Relaxed structures from a DFT study of cyclo[CH2CHCHCHCHCH] adsorbed on Ni(111)

They can include metastable forms and reference structures, such as a clean host or a free molecule. Learned potentials proposed many of the starting structures, and made any amorphous part.

A slab (C6H7Ni64, net moment 38.3 μB), relaxed in rev-vdW-DF2 with the first 32 atoms held:
77
Lattice="9.8909 0 0 -4.9455 8.5658 0 0 0 22.5" pbc="T T F"
Ni 0 0 6
Ni 2.473 0 6
Ni 4.946 0 6
Ni 7.418 0 6
Ni -1.236 2.141 6
Ni 1.236 2.141 6
Ni 3.709 2.141 6
Ni 6.182 2.141 6
Ni -2.473 4.283 6
Ni 0 4.283 6
Ni 2.473 4.283 6
Ni 4.946 4.283 6
Ni -3.709 6.424 6
Ni -1.236 6.424 6
Ni 1.236 6.424 6
Ni 3.709 6.424 6
Ni 0 1.428 8.019
Ni 2.473 1.428 8.019
Ni 4.946 1.428 8.019
Ni 7.418 1.428 8.019
Ni -1.236 3.569 8.019
Ni 1.236 3.569 8.019
Ni 3.709 3.569 8.019
Ni 6.182 3.569 8.019
Ni -2.473 5.71 8.019
Ni 0 5.71 8.019
Ni 2.473 5.71 8.019
Ni 4.946 5.71 8.019
Ni -3.709 7.852 8.019
Ni -1.236 7.852 8.019
Ni 1.236 7.852 8.019
Ni 3.709 7.852 8.019
Ni 1.239 0.713 10.024
Ni 3.728 0.709 10.037
Ni -0.001 2.848 10.026
Ni 2.488 2.846 10.036
Ni 4.957 2.841 10.035
Ni -1.229 4.989 10.024
Ni 1.242 5.004 10.036
Ni 3.711 4.991 10.014
Ni 6.19 4.992 10.018
Ni -2.461 7.137 10.019
Ni 0.011 7.147 10.037
Ni 2.475 7.147 10.036
Ni 4.953 7.136 10.018
Ni 6.192 0.713 10.076
Ni 8.639 0.698 10.052
Ni 7.403 2.838 10.051
Ni -1.212 2.145 12.009
Ni 1.244 2.139 12.026
Ni 3.699 2.153 12.037
Ni -2.455 4.298 12.017
Ni 0.009 4.277 12.027
Ni 2.48 4.277 12.024
Ni 4.947 4.313 11.994
Ni -3.691 6.423 12.021
Ni -1.24 6.407 12.008
Ni 1.252 6.396 12.036
Ni 3.747 6.395 11.995
Ni -4.914 8.557 12.019
Ni -2.482 8.556 12.007
Ni -0.009 8.551 12.096
Ni 6.183 2.198 12.165
Ni 2.534 8.524 12.171
C 5.176 1.552 14.013
C 1.501 7.972 14.021
C 5.172 0.101 14.053
C 6.399 2.289 14.148
C 7.68 0.125 14.155
H 4.222 2.064 14.217
H 1.491 6.89 14.226
H 8.542 2.097 14.426
H 6.305 3.329 14.482
H 3.602 8.109 14.486
H -0.64 8.155 14.484
C 7.612 1.547 14.665
H 7.56 1.52 15.779

A slab (C6H7Ni64, net moment 38.2 μB), relaxed in rev-vdW-DF2 with the first 32 atoms held:
77
Lattice="9.8909 0 0 -4.9455 8.5658 0 0 0 22.5" pbc="T T F"
Ni 0 0 6
Ni 2.473 0 6
Ni 4.946 0 6
Ni 7.418 0 6
Ni -1.236 2.141 6
Ni 1.236 2.141 6
Ni 3.709 2.141 6
Ni 6.182 2.141 6
Ni -2.473 4.283 6
Ni 0 4.283 6
Ni 2.473 4.283 6
Ni 4.946 4.283 6
Ni -3.709 6.424 6
Ni -1.236 6.424 6
Ni 1.236 6.424 6
Ni 3.709 6.424 6
Ni 0 1.428 8.019
Ni 2.473 1.428 8.019
Ni 4.946 1.428 8.019
Ni 7.418 1.428 8.019
Ni -1.236 3.569 8.019
Ni 1.236 3.569 8.019
Ni 3.709 3.569 8.019
Ni 6.182 3.569 8.019
Ni -2.473 5.71 8.019
Ni 0 5.71 8.019
Ni 2.473 5.71 8.019
Ni 4.946 5.71 8.019
Ni -3.709 7.852 8.019
Ni -1.236 7.852 8.019
Ni 1.236 7.852 8.019
Ni 3.709 7.852 8.019
Ni 1.242 0.716 10.01
Ni 3.733 0.703 10.042
Ni 8.644 0.703 10.04
Ni 4.953 2.847 10.025
Ni 7.421 2.847 10.025
Ni 0.004 2.853 10.021
Ni 2.48 2.852 10.02
Ni -1.227 5.003 10.031
Ni 1.243 5.011 10.035
Ni 3.712 5.003 10.031
Ni 6.188 4.992 10.027
Ni -2.463 7.136 10.023
Ni 4.946 7.135 10.024
Ni 6.188 0.688 10.084
Ni 0.013 7.147 10.051
Ni 2.472 7.145 10.05
Ni 0.045 0.007 11.998
Ni 2.443 0.009 11.997
Ni 1.242 2.147 12.022
Ni -1.217 2.151 12.014
Ni 3.702 2.152 12.015
Ni 6.189 2.155 12.012
Ni -2.467 4.279 12.025
Ni 0.003 4.265 12.01
Ni 2.484 4.263 12.009
Ni 4.957 4.28 12.024
Ni -3.701 6.414 12.021
Ni -1.255 6.409 12.027
Ni 3.742 6.406 12.033
Ni 1.244 6.404 12.099
Ni 4.889 0.008 12.181
Ni 7.492 0.004 12.175
C 2.486 7.45 14.034
C -0.006 7.487 14.045
C 1.23 6.724 14.06
C 4.951 0.348 14.159
C 7.465 0.311 14.153
H 3.403 6.877 14.24
H -0.938 6.941 14.253
H 6.235 2.086 14.364
H 4.017 0.82 14.484
H 8.415 0.75 14.478
H 1.216 5.717 14.489
C 6.219 1.013 14.644
H 6.222 1.003 15.759

A slab (C6H7Ni64, net moment 38.3 μB), relaxed in rev-vdW-DF2 with the first 32 atoms held:
77
Lattice="9.8909 0 0 -4.9455 8.5658 0 0 0 22.5" pbc="T T F"
Ni 0 0 6
Ni 2.473 0 6
Ni 4.946 0 6
Ni 7.418 0 6
Ni -1.236 2.141 6
Ni 1.236 2.141 6
Ni 3.709 2.141 6
Ni 6.182 2.141 6
Ni -2.473 4.283 6
Ni 0 4.283 6
Ni 2.473 4.283 6
Ni 4.946 4.283 6
Ni -3.709 6.424 6
Ni -1.236 6.424 6
Ni 1.236 6.424 6
Ni 3.709 6.424 6
Ni 0 1.428 8.019
Ni 2.473 1.428 8.019
Ni 4.946 1.428 8.019
Ni 7.418 1.428 8.019
Ni -1.236 3.569 8.019
Ni 1.236 3.569 8.019
Ni 3.709 3.569 8.019
Ni 6.182 3.569 8.019
Ni -2.473 5.71 8.019
Ni 0 5.71 8.019
Ni 2.473 5.71 8.019
Ni 4.946 5.71 8.019
Ni -3.709 7.852 8.019
Ni -1.236 7.852 8.019
Ni 1.236 7.852 8.019
Ni 3.709 7.852 8.019
Ni 1.242 0.714 10.014
Ni 3.727 0.709 10.035
Ni 8.648 0.706 10.036
Ni -0.004 2.844 10.035
Ni 2.488 2.845 10.036
Ni 4.96 2.839 10.037
Ni 7.416 2.839 10.037
Ni -1.226 4.993 10.024
Ni 1.242 4.999 10.026
Ni 3.711 4.993 10.024
Ni 6.188 4.986 10.019
Ni -2.465 7.132 10.018
Ni 4.951 7.131 10.018
Ni 6.188 0.703 10.076
Ni 0.008 7.158 10.051
Ni 2.479 7.158 10.052
Ni -1.204 2.138 12.035
Ni 1.244 2.135 12.024
Ni 3.694 2.141 12.037
Ni -2.46 4.29 12.008
Ni 0.009 4.274 12.026
Ni 2.479 4.274 12.026
Ni 4.95 4.292 12.007
Ni -3.699 6.406 12.021
Ni -1.242 6.398 12.017
Ni 1.245 6.397 12.008
Ni 3.733 6.397 12.019
Ni -4.902 8.545 11.995
Ni -2.499 8.547 11.994
Ni 6.191 2.151 12.098
Ni -0.05 8.532 12.165
Ni 2.539 8.528 12.173
C 4.953 1.144 14.016
C 7.446 1.107 14.029
C 6.21 1.869 14.055
C -0.025 8.282 14.147
H 4.034 1.717 14.221
H 8.379 1.653 14.236
C 2.489 8.245 14.156
H 1.204 6.515 14.414
H 6.224 2.874 14.489
H -0.975 7.847 14.477
H 3.423 7.777 14.485
C 1.22 7.594 14.66
H 1.217 7.645 15.775

A slab (C6H7Ni64, net moment 38.2 μB), relaxed in rev-vdW-DF2 with the first 32 atoms held:
77
Lattice="9.8909 0 0 -4.9455 8.5658 0 0 0 22.5" pbc="T T F"
Ni 0 0 6
Ni 2.473 0 6
Ni 4.946 0 6
Ni 7.418 0 6
Ni -1.236 2.141 6
Ni 1.236 2.141 6
Ni 3.709 2.141 6
Ni 6.182 2.141 6
Ni -2.473 4.283 6
Ni 0 4.283 6
Ni 2.473 4.283 6
Ni 4.946 4.283 6
Ni -3.709 6.424 6
Ni -1.236 6.424 6
Ni 1.236 6.424 6
Ni 3.709 6.424 6
Ni 0 1.428 8.019
Ni 2.473 1.428 8.019
Ni 4.946 1.428 8.019
Ni 7.418 1.428 8.019
Ni -1.236 3.569 8.019
Ni 1.236 3.569 8.019
Ni 3.709 3.569 8.019
Ni 6.182 3.569 8.019
Ni -2.473 5.71 8.019
Ni 0 5.71 8.019
Ni 2.473 5.71 8.019
Ni 4.946 5.71 8.019
Ni -3.709 7.852 8.019
Ni -1.236 7.852 8.019
Ni 1.236 7.852 8.019
Ni 3.709 7.852 8.019
Ni 1.238 0.711 10.024
Ni 3.719 0.712 10.024
Ni -0.011 2.844 10.041
Ni 4.97 2.844 10.042
Ni 2.478 2.857 10.01
Ni -1.233 4.988 10.025
Ni 1.24 4.994 10.021
Ni 3.716 4.994 10.02
Ni 6.19 4.988 10.025
Ni -2.466 7.133 10.027
Ni 0.009 7.144 10.031
Ni 4.949 7.144 10.031
Ni 2.479 7.151 10.035
Ni 6.195 0.722 10.05
Ni 8.654 0.721 10.05
Ni 7.425 2.829 10.084
Ni 1.282 2.148 11.998
Ni 3.68 2.15 11.997
Ni -2.466 4.295 12.012
Ni 0.019 4.292 12.014
Ni 2.479 4.287 12.022
Ni 4.939 4.292 12.015
Ni -3.697 6.42 12.024
Ni -1.231 6.419 12.025
Ni 1.24 6.405 12.01
Ni 3.721 6.404 12.01
Ni -4.912 8.548 12.034
Ni -0.018 8.549 12.028
Ni -2.465 8.554 12.021
Ni 2.482 8.544 12.097
Ni -1.163 2.145 12.176
Ni 6.126 2.146 12.18
C 6.185 1.04 14.042
C 8.677 1.025 14.034
C 7.427 0.287 14.059
H 5.257 0.485 14.249
H 9.6 0.46 14.239
C -1.194 2.452 14.155
C 6.182 2.466 14.16
H 7.45 4.214 14.379
H -0.249 2.901 14.48
H 5.244 2.928 14.484
H 2.477 7.846 14.489
C 7.444 3.14 14.65
H 7.446 3.118 15.765
